Relaxed surfaces of Zr6RuO (Pmc21)

Miller indices refer to the conventional cell with roughly a = 17.2 Å, b = 5.7 Å, c = 6.3 Å. A slab's termination, or an adsorbate's site, needn't be the most stable one. Unless it was free, the lattice is the bulk crystal's, which may come from another functional.

A (100) slab (4 O, 4 Ru and 24 Zr atoms), relaxed in r2SCAN with the first 18 atoms held:
32
Lattice="5.7633 0 0 0 6.2388 0 0 0 31.2112" pbc="T T F"
Zr 0.553 1.176 10.947
Zr 5.211 4.295 10.947
Zr 3.379 1.992 12.305
Zr 2.384 5.111 12.305
O 1.476 0.88 12.966
O 4.287 3.999 12.966
Zr 0.456 2.881 13.552
Zr 5.307 6 13.552
Zr 2.259 0.674 15.061
Zr 3.504 3.793 15.061
Zr 5.144 1.42 16.226
Zr 0.62 4.539 16.226
Ru 0.889 0.236 18.008
Zr 2.413 2.406 18.008
Ru 4.874 3.355 18.008
Zr 3.35 5.526 18.008
Zr 5.144 1.42 19.79
Zr 0.62 4.539 19.79
Zr 0.997 1.334 7.656
Zr 4.766 4.453 7.656
Ru 4.846 2.405 8.967
Ru 0.917 5.525 8.967
Zr 3.391 0.237 9.591
Zr 2.372 3.356 9.591
Zr 2.254 0.71 20.795
Zr 3.51 3.83 20.795
Zr 0.428 2.927 22.57
Zr 5.336 6.047 22.57
O 1.491 0.827 23.042
O 4.273 3.946 23.042
Zr 3.29 1.979 23.312
Zr 2.474 5.098 23.312

A (100) slab (4 O, 4 Ru and 24 Zr atoms), relaxed in r2SCAN with the first 16 atoms held:
32
Lattice="5.7633 0 0 0 6.2388 0 0 0 31.2112" pbc="T T F"
Zr 0.997 1.334 6.406
Zr 4.766 4.453 6.406
Ru 4.846 2.405 7.717
Ru 0.917 5.525 7.717
Zr 3.391 0.237 8.341
Zr 2.372 3.356 8.341
Zr 0.553 1.176 9.697
Zr 5.211 4.295 9.697
Zr 3.379 1.992 11.055
Zr 2.384 5.111 11.055
O 1.476 0.88 11.716
O 4.287 3.999 11.716
Zr 0.456 2.881 12.302
Zr 5.307 6 12.302
Zr 2.259 0.674 13.811
Zr 3.504 3.793 13.811
Zr 5.14 1.431 14.99
Zr 0.624 4.55 14.99
Zr 2.419 2.411 16.683
Zr 3.344 5.53 16.683
Ru 0.839 0.24 16.806
Ru 4.924 3.359 16.806
Zr 5.073 1.406 18.64
Zr 0.69 4.525 18.64
Zr 2.186 0.787 19.519
Zr 3.578 3.906 19.519
Zr 0.416 2.955 21.373
Zr 5.347 6.075 21.373
O 1.497 0.867 21.808
O 4.266 3.986 21.808
Zr 3.298 2.011 22.03
Zr 2.466 5.131 22.03

A (100) slab with H added as an adsorbate (1 H, 8 O, 8 Ru and 48 Zr atoms), relaxed in r2SCAN with the first 32 atoms held:
65
Lattice="5.7633 6.2388 0 -5.7633 6.2388 0 0 0 31.2112" pbc="T T F"
Zr 0.997 1.334 6.406
Zr -0.997 4.453 6.406
Zr 0.997 7.572 6.406
Zr -0.997 10.692 6.406
Ru -0.917 2.405 7.717
Ru -4.846 5.525 7.717
Ru 0.917 5.525 7.717
Ru -0.917 8.644 7.717
Zr 2.372 3.356 8.341
Zr -2.372 6.476 8.341
Zr 3.391 6.476 8.341
Zr 2.372 9.595 8.341
Zr 0.553 1.176 9.697
Zr -0.553 4.295 9.697
Zr 0.553 7.414 9.697
Zr -0.553 10.534 9.697
Zr -3.379 5.111 11.055
Zr 2.384 5.111 11.055
Zr -2.384 8.23 11.055
Zr 3.379 8.23 11.055
O -1.476 3.999 11.716
O -4.287 7.119 11.716
O 1.476 7.119 11.716
O -1.476 10.238 11.716
Zr 0.456 2.881 12.302
Zr -0.456 6 12.302
Zr 5.307 6 12.302
Zr 0.456 9.12 12.302
Zr -2.259 3.793 13.811
Zr 3.504 3.793 13.811
Zr -3.504 6.913 13.811
Zr 2.259 6.913 13.811
Zr -0.627 1.428 14.99
Zr 0.626 4.551 14.986
Zr -0.626 7.667 14.994
Zr 0.624 10.784 14.992
Zr -2.42 5.527 16.687
Zr 3.34 5.534 16.683
Zr -3.35 8.654 16.683
Zr 2.414 8.65 16.689
Ru -0.829 3.362 16.798
Ru -4.92 6.483 16.8
Ru 0.835 6.473 16.807
Ru -0.844 9.602 16.805
Zr -0.698 1.409 18.621
Zr 0.686 4.507 18.646
Zr -0.692 7.639 18.633
Zr 0.686 10.768 18.632
Zr -2.189 3.908 19.526
Zr 3.581 3.917 19.524
Zr -3.596 7.046 19.525
Zr 2.183 7.019 19.525
Zr 0.403 2.94 21.425
Zr -0.41 6.056 21.368
Zr 5.324 6.082 21.362
Zr 0.407 9.183 21.358
O -1.511 3.995 21.809
O -4.288 7.107 21.79
O 1.487 7.112 21.813
O -1.499 10.224 21.796
Zr -3.316 5.142 22.021
Zr 2.445 5.143 22.047
Zr -2.479 8.269 22.021
Zr 3.28 8.265 22.053
H 1.878 3.348 22.945

A (100) slab with H added as an adsorbate (1 H, 8 O, 8 Ru and 48 Zr atoms), relaxed in r2SCAN with the first 32 atoms held:
65
Lattice="5.7633 6.2388 0 -5.7633 6.2388 0 0 0 31.2112" pbc="T T F"
Zr 0.997 1.334 6.406
Zr -0.997 4.453 6.406
Zr 0.997 7.572 6.406
Zr -0.997 10.692 6.406
Ru -0.917 2.405 7.717
Ru -4.846 5.525 7.717
Ru 0.917 5.525 7.717
Ru -0.917 8.644 7.717
Zr 2.372 3.356 8.341
Zr -2.372 6.476 8.341
Zr 3.391 6.476 8.341
Zr 2.372 9.595 8.341
Zr 0.553 1.176 9.697
Zr -0.553 4.295 9.697
Zr 0.553 7.414 9.697
Zr -0.553 10.534 9.697
Zr -3.379 5.111 11.055
Zr 2.384 5.111 11.055
Zr -2.384 8.23 11.055
Zr 3.379 8.23 11.055
O -1.476 3.999 11.716
O -4.287 7.119 11.716
O 1.476 7.119 11.716
O -1.476 10.238 11.716
Zr 0.456 2.881 12.302
Zr -0.456 6 12.302
Zr 5.307 6 12.302
Zr 0.456 9.12 12.302
Zr -2.259 3.793 13.811
Zr 3.504 3.793 13.811
Zr -3.504 6.913 13.811
Zr 2.259 6.913 13.811
Zr -0.626 1.428 14.996
Zr 0.63 4.546 14.99
Zr -0.627 7.668 14.99
Zr 0.619 10.791 14.99
Zr -2.417 5.537 16.672
Zr 3.344 5.528 16.675
Zr -3.346 8.648 16.682
Zr 2.42 8.66 16.674
Ru -0.837 3.37 16.803
Ru -4.93 6.47 16.813
Ru 0.838 6.487 16.804
Ru -0.829 9.598 16.808
Zr -0.701 1.404 18.628
Zr 0.711 4.534 18.63
Zr -0.706 7.631 18.638
Zr 0.698 10.75 18.66
Zr -2.159 3.924 19.509
Zr 3.595 3.905 19.508
Zr -3.594 7.026 19.513
Zr 2.158 7.093 19.526
Zr 0.416 2.965 21.343
Zr -0.393 6.099 21.375
Zr 5.342 6.073 21.409
Zr 0.406 9.203 21.415
O -1.491 4.026 21.789
O -4.27 7.137 21.778
O 1.499 7.142 21.82
O -1.539 10.226 21.773
Zr -3.296 5.13 22.025
Zr 2.458 5.156 22.008
Zr -2.468 8.248 22.015
Zr 3.314 8.266 22.041
H 0.617 10.964 22.686

A (100) slab with CO added as an adsorbate (1 C, 9 O, 8 Ru and 48 Zr atoms), relaxed in r2SCAN with the first 32 atoms held:
66
Lattice="5.7633 6.2388 0 -5.7633 6.2388 0 0 0 31.2112" pbc="T T F"
Zr -3.29 5.098 6.65
Zr 2.474 5.098 6.65
Zr -2.474 8.218 6.65
Zr 3.29 8.218 6.65
O -1.491 3.946 6.919
O -4.273 7.066 6.919
O 1.491 7.066 6.919
O -1.491 10.185 6.919
Zr 0.428 2.927 7.391
Zr -0.428 6.047 7.391
Zr 5.336 6.047 7.391
Zr 0.428 9.166 7.391
Zr -2.254 3.83 9.166
Zr 3.51 3.83 9.166
Zr -3.51 6.949 9.166
Zr 2.254 6.949 9.166
Zr -0.62 1.42 10.171
Zr 0.62 4.539 10.171
Zr -0.62 7.659 10.171
Zr 0.62 10.778 10.171
Ru -0.889 3.355 11.953
Zr -2.413 5.526 11.953
Zr 3.35 5.526 11.953
Ru -4.874 6.475 11.953
Ru 0.889 6.475 11.953
Zr -3.35 8.645 11.953
Zr 2.413 8.645 11.953
Ru -0.889 9.594 11.953
Zr -0.62 1.42 13.735
Zr 0.62 4.539 13.735
Zr -0.62 7.659 13.735
Zr 0.62 10.778 13.735
Zr -2.253 3.793 14.856
Zr -3.525 6.916 14.873
Zr 2.255 6.906 14.886
Zr -2.247 10.028 14.895
Zr 0.45 2.865 16.407
Zr -0.453 6.016 16.42
Zr 5.298 5.977 16.457
Zr 0.454 9.115 16.47
O -1.466 4.003 16.936
O -4.335 7.12 16.983
O 1.47 7.11 16.998
O -1.456 10.221 17.028
Zr -3.37 5.105 17.55
Zr 2.411 5.086 17.591
Zr -2.434 8.201 17.589
Zr 3.362 8.226 17.575
Zr -0.609 4.3 18.987
Zr 0.577 1.143 19.097
Zr 0.616 7.319 19.102
Zr -0.601 10.432 19.145
Zr -2.474 6.491 20.284
Zr 2.341 9.533 20.283
Zr 2.378 3.431 20.493
Zr 3.488 6.556 20.466
Ru -0.789 2.675 20.958
Ru -4.822 5.371 21.102
Ru 0.517 5.516 21.114
Ru -0.837 8.482 21.06
C 2.421 4.996 21.989
Zr 0.811 1.259 22.255
Zr -1.512 4.668 22.41
Zr 1.29 7.476 22.39
Zr -1.172 10.604 22.394
O 3.026 6.03 22.725

A (100) slab with CO added as an adsorbate (1 C, 9 O, 8 Ru and 48 Zr atoms), relaxed in r2SCAN with the first 32 atoms held:
66
Lattice="5.7633 6.2388 0 -5.7633 6.2388 0 0 0 31.2112" pbc="T T F"
Zr -3.29 5.098 6.65
Zr 2.474 5.098 6.65
Zr -2.474 8.218 6.65
Zr 3.29 8.218 6.65
O -1.491 3.946 6.919
O -4.273 7.066 6.919
O 1.491 7.066 6.919
O -1.491 10.185 6.919
Zr 0.428 2.927 7.391
Zr -0.428 6.047 7.391
Zr 5.336 6.047 7.391
Zr 0.428 9.166 7.391
Zr -2.254 3.83 9.166
Zr 3.51 3.83 9.166
Zr -3.51 6.949 9.166
Zr 2.254 6.949 9.166
Zr -0.62 1.42 10.171
Zr 0.62 4.539 10.171
Zr -0.62 7.659 10.171
Zr 0.62 10.778 10.171
Ru -0.889 3.355 11.953
Zr -2.413 5.526 11.953
Zr 3.35 5.526 11.953
Ru -4.874 6.475 11.953
Ru 0.889 6.475 11.953
Zr -3.35 8.645 11.953
Zr 2.413 8.645 11.953
Ru -0.889 9.594 11.953
Zr -0.62 1.42 13.735
Zr 0.62 4.539 13.735
Zr -0.62 7.659 13.735
Zr 0.62 10.778 13.735
Zr -2.242 3.797 14.877
Zr -3.511 6.906 14.903
Zr 2.25 6.915 14.853
Zr -2.257 10.028 14.877
Zr -0.454 5.974 16.404
Zr 0.445 9.133 16.416
Zr 0.466 2.852 16.462
Zr 5.307 5.998 16.469
O 1.459 7.12 16.935
O -1.429 3.992 16.99
O -4.301 7.098 17.037
O -1.476 10.231 16.986
Zr -3.317 5.084 17.609
Zr 2.391 5.105 17.559
Zr -2.404 8.213 17.603
Zr 3.355 8.224 17.558
Zr 0.57 7.41 18.979
Zr 0.602 1.063 19.138
Zr -0.577 4.242 19.101
Zr -0.621 10.459 19.087
Zr 3.38 6.424 20.265
Zr 2.453 9.625 20.288
Zr 2.287 3.371 20.449
Zr -2.322 6.51 20.58
Ru 0.769 5.811 20.972
Ru 0.78 11.614 21.045
Ru -1.013 2.248 21.084
Ru -0.487 8.705 21.083
C -2.469 8.381 21.972
Zr -0.686 4.321 22.289
Zr -1.313 10.672 22.346
Zr 1.089 1.213 22.396
Zr 1.5 7.795 22.419
O -2.587 7.266 22.79

A (100) slab with CO added as an adsorbate (1 C, 9 O, 8 Ru and 48 Zr atoms), relaxed in r2SCAN with the first 32 atoms held:
66
Lattice="5.7633 6.2388 0 -5.7633 6.2388 0 0 0 31.2112" pbc="T T F"
Zr 0.997 1.334 6.406
Zr -0.997 4.453 6.406
Zr 0.997 7.572 6.406
Zr -0.997 10.692 6.406
Ru -0.917 2.405 7.717
Ru -4.846 5.525 7.717
Ru 0.917 5.525 7.717
Ru -0.917 8.644 7.717
Zr 2.372 3.356 8.341
Zr -2.372 6.476 8.341
Zr 3.391 6.476 8.341
Zr 2.372 9.595 8.341
Zr 0.553 1.176 9.697
Zr -0.553 4.295 9.697
Zr 0.553 7.414 9.697
Zr -0.553 10.534 9.697
Zr -3.379 5.111 11.055
Zr 2.384 5.111 11.055
Zr -2.384 8.23 11.055
Zr 3.379 8.23 11.055
O -1.476 3.999 11.716
O -4.287 7.119 11.716
O 1.476 7.119 11.716
O -1.476 10.238 11.716
Zr 0.456 2.881 12.302
Zr -0.456 6 12.302
Zr 5.307 6 12.302
Zr 0.456 9.12 12.302
Zr -2.259 3.793 13.811
Zr 3.504 3.793 13.811
Zr -3.504 6.913 13.811
Zr 2.259 6.913 13.811
Zr -0.626 1.427 14.997
Zr 0.627 4.548 14.984
Zr -0.626 7.661 14.992
Zr 0.624 10.784 14.993
Zr -2.434 5.524 16.668
Zr 3.339 5.529 16.697
Zr 2.415 8.647 16.677
Zr -3.344 8.656 16.7
Ru -0.829 3.367 16.807
Ru -4.907 6.486 16.809
Ru 0.845 6.471 16.808
Ru -0.851 9.587 16.796
Zr -0.721 1.4 18.59
Zr -0.694 7.607 18.629
Zr 0.692 10.728 18.6
Zr 0.676 4.523 18.654
Zr -2.186 3.963 19.532
Zr 2.142 7.041 19.542
Zr -3.579 7.078 19.571
Zr -2.21 10.077 19.552
Zr 5.362 6.073 21.266
Zr 0.361 9.155 21.349
Zr 0.354 2.881 21.362
Zr -0.39 5.974 21.451
O -4.276 7.082 21.743
O -1.503 10.263 21.743
O -1.583 3.958 21.774
O 1.471 7.172 21.829
Zr 3.269 8.265 22.046
Zr -3.309 5.161 22.083
Zr 2.561 5.24 22.158
Zr -2.66 8.441 22.311
O 0.699 4.547 22.931
C 1.648 3.5 23.118

A (100) slab (8 O, 8 Ru and 48 Zr atoms), relaxed in r2SCAN with the first 32 atoms held:
64
Lattice="5.7633 6.2388 0 -5.7633 6.2388 0 0 0 31.2112" pbc="T T F"
Zr -3.29 5.098 6.65
Zr 2.474 5.098 6.65
Zr -2.474 8.218 6.65
Zr 3.29 8.218 6.65
O -1.491 3.946 6.919
O -4.273 7.066 6.919
O 1.491 7.066 6.919
O -1.491 10.185 6.919
Zr 0.428 2.927 7.391
Zr -0.428 6.047 7.391
Zr 5.336 6.047 7.391
Zr 0.428 9.166 7.391
Zr -2.254 3.83 9.166
Zr 3.51 3.83 9.166
Zr -3.51 6.949 9.166
Zr 2.254 6.949 9.166
Zr -0.62 1.42 10.171
Zr 0.62 4.539 10.171
Zr -0.62 7.659 10.171
Zr 0.62 10.778 10.171
Ru -0.889 3.355 11.953
Zr -2.413 5.526 11.953
Zr 3.35 5.526 11.953
Ru -4.874 6.475 11.953
Ru 0.889 6.475 11.953
Zr -3.35 8.645 11.953
Zr 2.413 8.645 11.953
Ru -0.889 9.594 11.953
Zr -0.62 1.42 13.735
Zr 0.62 4.539 13.735
Zr -0.62 7.659 13.735
Zr 0.62 10.778 13.735
Zr -2.255 3.79 14.863
Zr -3.52 6.911 14.876
Zr 2.253 6.91 14.893
Zr -2.25 10.028 14.899
Zr 0.452 2.858 16.401
Zr -0.453 6.011 16.416
Zr 5.303 5.976 16.45
Zr 0.456 9.116 16.472
O -1.463 3.99 16.942
O -4.328 7.113 16.985
O 1.471 7.104 17.001
O -1.453 10.229 17.014
Zr -3.368 5.097 17.565
Zr 2.412 5.081 17.619
Zr -2.449 8.219 17.61
Zr 3.38 8.207 17.584
Zr -0.577 4.313 18.972
Zr 0.564 1.115 19.08
Zr 0.609 7.333 19.078
Zr -0.629 10.435 19.13
Zr -2.435 6.491 20.289
Zr 2.351 9.513 20.271
Zr 2.359 3.36 20.45
Zr 3.467 6.48 20.483
Ru -0.747 2.689 20.929
Ru 0.607 5.506 21.019
Ru -4.676 5.353 21.119
Ru -0.796 8.471 21.066
Zr 0.545 1.146 22.312
Zr -0.922 10.559 22.324
Zr -1.434 4.657 22.378
Zr 1.189 7.483 22.362
